Relaxed crystal structures

Fe5IrSi2 (R3m), relaxed in r2SCAN:
{"group": "R3m", "cell": {"a": 4.038, "c": 19.872}, "sites": [["Ir", "3a", 0, 0, 0], ["Fe", "3a", 0, 0, 0.1277], ["Fe", "3a", 0, 0, 0.2482], ["Si", "3a", 0, 0, 0.3768], ["Fe", "3a", 0, 0, 0.4981], ["Fe", "3a", 0, 0, 0.6186], ["Fe", "3a", 0, 0, 0.7499], ["Si", "3a", 0, 0, 0.8716]]}
